Relaxed structures: P21212 Pd7Se4(010) on Fddd TiSi2(010)

4 cells of Pd7Se4(010) on 7 of TiSi2(010), with [101] along [001]; the film is strained by −0.9% and −3.4% in the plane and +3.4% along its normal. The learned potential PET-MAD placed the film on the substrate, for up to three pairs of terminations. DFT then relaxed up to 6 Å on each side of the interface, with the rest of the substrate held and the rest of the film rigid, and the same atoms of each slab alone.

The strained slab of P21212 Pd7Se4(010) alone (84 Pd and 48 Se atoms), relaxed in r2SCAN+rVV10:
132
Lattice="0 8.5082 0 -16.7203 4.2541 0 0 0 28.8" pbc="T T F"
Se -15.772 10.752 6.744
Pd -13.532 3.656 6.756
Se -11.712 5.223 6.846
Se -0.254 2.042 7.309
Pd -11.505 10.526 7.429
Se -7.948 7.424 7.579
Pd -15.491 8.262 7.598
Se -12.974 8.521 7.657
Se -3.998 8.784 7.725
Pd -15.806 4.297 8.049
Pd -9.929 4.143 8.083
Se -3.832 5.033 8.152
Pd -13.578 6.177 8.214
Pd -5.548 6.844 8.168
Pd -6.394 9.397 8.332
Pd -10.573 6.866 8.444
Pd -9.305 9.258 8.405
Se -8.023 2.816 8.609
Pd -1.68 0.637 8.722
Pd -5.894 3.921 8.686
Pd -0.437 5.931 8.8
Pd -14.307 10.42 8.752
Pd -12.264 3.937 9.317
Pd -3.955 2.058 9.382
Pd -7.726 5.901 9.479
Pd -3.156 6.985 9.473
Pd -16.137 6.519 9.599
Pd -11.894 9.168 9.701
Se -1.196 4.343 10.522
Pd -3.658 4.574 10.687
Se -9.768 6.445 10.737
Pd -12.229 6.677 10.728
Pd -16.348 12.174 10.723
Se -5.607 9.549 10.819
Pd -8.021 9.996 10.81
Se -13.977 11.76 10.799
Pd -10.09 4.106 11.136
Pd -5.628 7.164 11.144
Pd -1.697 2.022 11.189
Se -6.184 4.823 11.185
Se -14.532 7.029 11.287
Se -1.959 8.112 11.265
Pd -14.169 9.423 11.295
Se -10.385 10.221 11.281
Pd -0.045 5.611 12.207
Pd -8.345 7.716 12.211
Pd -4.248 2.383 12.274
Pd -12.594 4.511 12.281
Pd -6.884 3.059 12.71
Pd -15.245 5.186 12.71
Pd -2.704 6.249 12.71
Pd -11.064 8.376 12.71
Se -0.576 2.039 13.588
Se -8.936 4.166 13.588
Pd -6.797 5.806 13.599
Se -4.756 7.356 13.588
Pd -15.158 7.934 13.599
Pd -2.617 8.997 13.599
Se -13.116 9.483 13.588
Pd -10.977 11.124 13.599
Se -3.375 4.141 13.658
Se -11.735 6.268 13.658
Se -7.555 9.459 13.658
Se -15.915 11.585 13.658
Pd -1.109 4.281 14.51
Pd -9.469 6.408 14.51
Pd -5.289 9.599 14.51
Pd -13.649 11.726 14.51
Pd -5.331 3.78 15.013
Pd -13.691 5.907 15.013
Pd -1.151 6.971 15.013
Pd -9.511 9.098 15.013
Pd -0.908 1.068 15.976
Se -3.335 1.401 15.953
Pd -9.268 3.195 15.976
Se -11.695 3.528 15.953
Pd -5.088 6.385 15.976
Se -7.515 6.718 15.953
Pd -13.448 8.512 15.976
Se -15.875 8.846 15.953
Pd -3.011 3.736 16.532
Pd -11.371 5.863 16.532
Pd -7.191 9.053 16.532
Pd -15.551 11.18 16.532
Se -6.928 2.972 16.599
Se -15.288 5.099 16.599
Se -2.748 6.163 16.599
Se -11.108 8.29 16.599
Pd -0.427 3.291 17.535
Pd -8.787 5.418 17.535
Pd -4.607 8.609 17.535
Pd -12.968 10.736 17.535
Pd -6.11 4.8 18.017
Pd -14.47 6.927 18.017
Pd -1.93 7.99 18.017
Pd -10.29 10.117 18.017
Pd -6.199 2.019 18.89
Se -4.072 3.649 18.868
Pd -14.559 4.146 18.89
Pd -2.019 5.209 18.89
Se -12.432 5.776 18.868
Pd -10.379 7.336 18.89
Se -8.252 8.967 18.868
Se -16.612 11.094 18.868
Se -1.232 1.587 19.017
Se -9.592 3.714 19.017
Se -5.412 6.904 19.017
Se -13.772 9.031 19.017
Pd -3.572 1.403 19.789
Pd -11.932 3.53 19.789
Pd -7.752 6.72 19.789
Pd -16.112 8.847 19.789
Pd -7.55 4.059 20.314
Pd -15.91 6.186 20.314
Pd -3.37 7.25 20.314
Pd -11.73 9.377 20.314
Pd -3.716 4.59 21.13
Pd -12.076 6.717 21.13
Pd -7.896 9.908 21.13
Pd -16.256 12.035 21.13
Se -1.311 4.386 21.291
Se -9.671 6.513 21.291
Se -5.491 9.704 21.291
Se -13.851 11.831 21.291
Pd -1.611 2.001 21.555
Pd -9.971 4.128 21.555
Pd -5.791 7.319 21.555
Pd -14.151 9.446 21.555
Se -5.972 4.918 21.917
Se -14.332 7.045 21.917
Se -1.792 8.109 21.917
Se -10.152 10.236 21.917

The interface (84 Pd, 48 Se, 84 Si and 42 Ti atoms), relaxed in r2SCAN+rVV10:
258
Lattice="0 8.5082 0 -16.7203 4.2541 0 0 0 40.96" pbc="T T F"
Si -5.982 2.115 6.742
Si -1.204 2.115 6.742
Si -13.148 6.37 6.742
Si -8.37 6.37 6.742
Si -3.593 6.37 6.742
Si -15.536 10.623 6.742
Si -10.759 10.623 6.742
Ti -16.715 4.252 7.276
Ti -11.938 4.252 7.276
Ti -7.161 4.252 7.276
Ti -2.383 4.252 7.276
Ti -14.326 8.506 7.276
Ti -9.549 8.506 7.276
Ti -4.772 8.506 7.276
Si -8.36 2.13 8.018
Si -3.583 2.13 8.018
Si -15.526 6.384 8.018
Si -10.749 6.384 8.018
Si -5.972 6.384 8.018
Si -1.194 6.384 8.018
Si -13.138 10.638 8.018
Si -14.33 4.255 8.422
Si -9.553 4.255 8.422
Si -4.775 4.255 8.422
Si -16.718 8.509 8.422
Si -11.941 8.509 8.422
Si -7.164 8.509 8.422
Si -2.387 8.509 8.422
Ti -5.974 2.128 9.35
Ti -1.197 2.128 9.35
Ti -13.14 6.383 9.35
Ti -8.362 6.383 9.35
Ti -3.585 6.383 9.35
Ti -15.528 10.636 9.35
Ti -10.751 10.636 9.35
Si -0.001 0.001 10.033
Si -11.944 4.255 10.033
Si -7.167 4.255 10.033
Si -2.389 4.255 10.033
Si -14.332 8.509 10.033
Si -9.555 8.509 10.033
Si -4.778 8.509 10.033
Si -3.587 2.126 10.59
Si -15.53 6.38 10.59
Si -10.752 6.38 10.59
Si -5.975 6.38 10.59
Si -1.198 6.38 10.59
Si -13.141 10.634 10.59
Si -8.364 10.634 10.59
Ti -14.331 4.255 11.323
Ti -9.554 4.255 11.323
Ti -4.777 4.255 11.323
Ti 0 4.255 11.323
Ti -11.943 8.509 11.323
Ti -7.166 8.509 11.323
Ti -2.388 8.509 11.323
Si -5.972 2.127 12.047
Si -1.194 2.127 12.047
Si -13.137 6.381 12.047
Si -8.36 6.381 12.047
Si -3.583 6.381 12.047
Si -15.526 10.635 12.047
Si -10.749 10.635 12.047
Si 0 0 12.669
Si -11.943 4.254 12.669
Si -7.166 4.254 12.669
Si -2.389 4.254 12.669
Si -14.332 8.508 12.669
Si -9.555 8.508 12.669
Si -4.777 8.508 12.669
Ti -3.586 2.127 13.41
Ti -15.537 6.402 13.429
Ti -10.755 6.383 13.436
Ti -5.975 6.374 13.44
Ti -1.203 6.384 13.423
Ti -13.144 10.649 13.402
Ti -8.351 10.626 13.427
Si -11.955 8.529 14.042
Si -14.336 4.275 14.096
Si -9.545 4.253 14.053
Si -16.718 8.526 14.117
Si -2.387 8.517 14.09
Si -4.784 4.242 14.167
Si -7.167 8.493 14.173
Si -5.974 2.102 14.739
Si -1.196 2.136 14.715
Si -13.146 6.423 14.734
Si -8.368 6.383 14.732
Si -3.582 6.37 14.684
Si -10.741 10.638 14.695
Si -15.532 10.667 14.701
Ti -7.18 4.243 15.427
Ti -11.969 4.263 15.367
Ti -16.701 4.293 15.514
Ti -2.381 4.253 15.463
Ti -14.336 8.547 15.455
Ti -9.552 8.523 15.457
Ti -4.775 8.473 15.49
Si -3.582 2.129 16.134
Si -13.177 10.722 16.146
Si -5.995 6.344 16.218
Si -15.524 6.446 16.213
Si -10.78 6.395 16.239
Si -1.166 6.381 16.184
Si -8.321 10.594 16.449
Si -11.873 8.482 16.531
Si -9.531 4.183 16.552
Si -14.307 4.35 16.661
Si -2.404 8.524 16.696
Si -4.828 4.238 16.776
Si -16.667 8.535 16.798
Si -7.147 8.46 16.807
Ti -3.533 6.354 17.385
Ti -10.835 10.651 17.435
Ti -1.204 2.123 17.478
Ti -13.165 6.519 17.532
Ti -15.509 10.714 17.45
Ti -8.449 6.321 17.566
Ti -5.854 2.102 17.779
Si -11.438 4.682 17.822
Si -7.423 4.037 18.005
Si -2.319 4.265 18.038
Si -13.493 9.172 17.999
Si -4.676 8.458 18.138
Si -9.372 8.587 18.072
Si -0.219 8.395 18.191
Pd -8.446 10.585 19.071
Se -3.453 2.482 19.203
Pd -0.207 4.201 19.186
Pd -2.396 8.607 19.246
Se -14.697 3.77 19.456
Se -6.861 6.259 19.576
Se -14.681 7.319 19.56
Se -2.099 6.133 19.715
Pd -12.381 4.649 19.85
Pd -4.538 6.808 19.777
Se -10.892 10.003 19.845
Pd -10.407 7.574 19.984
Pd -14.539 9.848 19.984
Pd -16.683 5.618 20.065
Pd -6.548 3.886 20.172
Se -9.975 5.178 20.154
Se -6.306 9.956 20.292
Pd -3.829 4.321 20.943
Pd -7.903 7.855 21.092
Pd -12.36 10.942 21.446
Pd -9.499 3.113 21.512
Pd -13.782 6.269 21.553
Pd -1.129 5.062 21.728
Pd -1.196 7.877 21.881
Pd -5.274 8.405 21.866
Se -0.421 2.792 22.193
Se -4.572 6.135 22.438
Se -11.691 7.402 22.418
Se -15.768 10.383 22.386
Se -3.107 0.814 22.497
Pd -5.369 2.606 22.509
Pd -9.525 5.917 22.471
Se -7.489 4.189 22.557
Pd -13.751 8.856 22.6
Se -8.82 9.53 22.585
Se -13.081 4.293 22.701
Pd -2.629 3.119 23.33
Pd -15.41 4.192 23.27
Pd -6.835 6.426 23.39
Pd -11.058 9.586 23.455
Pd -15.315 6.858 23.816
Pd -11.027 3.821 23.88
Pd -2.661 5.881 23.865
Pd -6.885 9.14 23.958
Se -0.478 0.351 24.817
Pd -7.085 3.209 24.839
Se -4.659 3.542 24.817
Pd -11.265 6.399 24.839
Se -8.839 6.732 24.817
Pd -2.905 8.526 24.839
Pd -15.446 9.59 24.839
Se -13.019 9.923 24.817
Pd -0.803 2.686 25.396
Pd -13.343 3.749 25.396
Pd -4.983 5.877 25.396
Pd -9.163 9.067 25.396
Se -9.426 2.986 25.463
Se -1.065 5.113 25.463
Se -13.606 6.176 25.463
Se -5.245 8.304 25.463
Pd -3.412 2.231 26.398
Pd -7.593 5.421 26.398
Pd -11.773 8.612 26.398
Pd -15.953 11.802 26.398
Pd -6.08 1.605 26.893
Pd -10.26 4.796 26.893
Pd -1.9 6.923 26.893
Pd -14.44 7.986 26.893
Se -12.308 3.686 27.777
Se -6.754 3.712 27.848
Pd -1.818 4.172 27.786
Pd -14.358 5.235 27.786
Se -3.948 5.813 27.777
Se -16.488 6.876 27.777
Se -10.934 6.902 27.848
Pd -5.998 7.362 27.786
Se -8.128 9.003 27.777
Se -2.574 9.03 27.848
Se -15.114 10.093 27.848
Pd -10.178 10.553 27.786
Pd -0.309 0.379 28.703
Pd -4.489 3.57 28.703
Pd -8.669 6.76 28.703
Pd -12.849 9.951 28.703
Pd -8.729 4.053 29.171
Pd -0.369 6.181 29.171
Pd -12.909 7.244 29.171
Pd -4.549 9.371 29.171
Pd -0.139 3.571 30.069
Pd -12.679 4.635 30.069
Pd -4.319 6.762 30.069
Pd -8.499 9.952 30.069
Se -2.566 3.261 30.156
Se -15.106 4.324 30.156
Se -6.746 6.451 30.156
Se -10.926 9.642 30.156
Pd -2.216 0.882 30.713
Pd -6.396 4.073 30.713
Pd -10.576 7.264 30.713
Pd -14.756 10.454 30.713
Se -10.344 4.735 30.791
Se -1.984 6.862 30.791
Se -14.524 7.926 30.791
Se -6.164 10.053 30.791
Pd -3.697 4.726 31.759
Pd -16.237 5.789 31.759
Pd -7.877 7.916 31.759
Pd -12.057 11.107 31.759
Pd -9.183 2.949 32.208
Pd -0.823 5.076 32.208
Pd -13.363 6.139 32.208
Pd -5.003 8.267 32.208
Pd -5.132 2.602 32.873
Pd -9.312 5.793 32.873
Pd -0.952 7.92 32.873
Pd -13.492 8.983 32.873
Se -3.023 1.03 33.079
Se -7.204 4.221 33.079
Se -11.384 7.412 33.079
Se -15.564 10.602 33.079
Se -0.247 3.066 33.508
Se -12.787 4.13 33.508
Se -4.427 6.256 33.508
Se -8.607 9.447 33.508
Pd -2.642 3.316 33.776
Pd -15.182 4.379 33.776
Pd -6.822 6.506 33.776
Pd -11.002 9.697 33.776
Pd -10.594 3.827 34.301
Pd -2.234 5.954 34.301
Pd -14.774 7.018 34.301
Pd -6.414 9.145 34.301

The strained slab of P21212 Pd7Se4(010) alone (84 Pd and 48 Se atoms), relaxed in r2SCAN+rVV10:
132
Lattice="0 8.5082 0 -16.7203 4.2541 0 0 0 28" pbc="T T F"
Se -2.459 3.302 6.6
Se -14.999 4.365 6.6
Se -6.639 6.492 6.601
Se -10.819 9.683 6.601
Pd -0.059 3.656 6.919
Pd -12.6 4.72 6.918
Pd -4.239 6.847 6.919
Pd -8.419 10.037 6.918
Se -6.036 1.819 7.221
Se -10.217 5.009 7.221
Se -1.857 7.136 7.221
Se -14.397 8.2 7.221
Pd -2.201 1.026 7.369
Pd -6.382 4.217 7.369
Pd -10.562 7.407 7.369
Pd -14.742 10.598 7.369
Pd -3.743 4.558 8.225
Pd -16.282 5.622 8.224
Pd -7.923 7.749 8.225
Pd -12.102 10.939 8.225
Pd -9.528 3.179 8.689
Pd -1.168 5.306 8.69
Pd -13.708 6.369 8.69
Pd -5.348 8.496 8.69
Se -3.292 1.06 9.601
Pd -5.421 2.684 9.615
Se -0.457 3.153 9.612
Se -12.997 4.216 9.613
Se -7.472 4.251 9.601
Pd -9.601 5.875 9.615
Se -4.637 6.343 9.613
Se -11.652 7.441 9.601
Pd -1.241 8.002 9.615
Pd -13.781 9.065 9.615
Se -8.817 9.534 9.613
Se -15.832 10.632 9.601
Pd -2.704 3.291 10.52
Pd -15.244 4.354 10.52
Pd -6.884 6.482 10.52
Pd -11.064 9.672 10.52
Pd -11.065 3.873 10.993
Pd -2.705 6 10.993
Pd -15.245 7.064 10.993
Pd -6.885 9.191 10.993
Se -0.491 0.433 11.929
Se -4.671 3.624 11.929
Se -8.851 6.814 11.929
Se -13.031 10.005 11.929
Pd -7.098 3.291 11.951
Pd -11.278 6.481 11.951
Pd -2.918 8.608 11.951
Pd -15.458 9.672 11.951
Pd -0.815 2.768 12.508
Pd -13.355 3.832 12.508
Pd -4.995 5.959 12.508
Pd -9.175 9.149 12.508
Se -9.438 3.068 12.575
Se -1.078 5.195 12.575
Se -13.618 6.259 12.575
Se -5.258 8.386 12.575
Pd -3.425 2.313 13.51
Pd -7.605 5.503 13.51
Pd -11.785 8.694 13.51
Pd -15.965 11.885 13.51
Pd -6.092 1.687 14.005
Pd -10.273 4.878 14.005
Pd -1.912 7.005 14.005
Pd -14.453 8.069 14.005
Se -12.321 3.768 14.889
Pd -1.83 4.254 14.898
Pd -14.37 5.317 14.898
Se -3.961 5.895 14.889
Se -16.501 6.958 14.889
Pd -6.01 7.444 14.898
Se -8.141 9.085 14.889
Pd -10.19 10.635 14.898
Se -6.766 3.794 14.96
Se -10.946 6.985 14.96
Se -2.586 9.112 14.96
Se -15.126 10.175 14.96
Pd -0.321 0.461 15.814
Pd -4.501 3.652 15.814
Pd -8.681 6.843 15.814
Pd -12.862 10.033 15.814
Pd -8.742 4.136 16.283
Pd -0.381 6.263 16.283
Pd -12.922 7.326 16.283
Pd -4.561 9.453 16.283
Pd -0.152 3.654 17.181
Pd -12.692 4.717 17.181
Pd -4.332 6.844 17.181
Pd -8.512 10.035 17.181
Se -2.579 3.343 17.268
Se -15.119 4.407 17.268
Se -6.759 6.534 17.268
Se -10.939 9.724 17.268
Pd -2.229 0.965 17.825
Pd -6.409 4.155 17.825
Pd -10.589 7.346 17.825
Pd -14.769 10.536 17.825
Se -6.177 1.627 17.903
Se -10.357 4.817 17.903
Se -1.997 6.944 17.903
Se -14.537 8.008 17.903
Pd -3.71 4.808 18.871
Pd -16.25 5.872 18.871
Pd -7.89 7.999 18.871
Pd -12.07 11.189 18.871
Pd -9.195 3.031 19.32
Pd -0.835 5.158 19.32
Pd -13.376 6.222 19.32
Pd -5.015 8.349 19.32
Pd -5.144 2.684 19.984
Pd -9.325 5.875 19.984
Pd -0.965 8.002 19.984
Pd -13.505 9.065 19.984
Se -3.036 1.113 20.191
Se -7.216 4.303 20.191
Se -11.396 7.494 20.191
Se -15.576 10.684 20.191
Se -0.26 3.148 20.62
Se -12.8 4.212 20.62
Se -4.44 6.339 20.62
Se -8.62 9.529 20.62
Pd -2.654 3.398 20.888
Pd -15.194 4.462 20.888
Pd -6.834 6.589 20.888
Pd -11.014 9.779 20.888
Pd -10.607 3.909 21.413
Pd -2.247 6.036 21.413
Pd -14.787 7.1 21.413
Pd -6.427 9.227 21.413
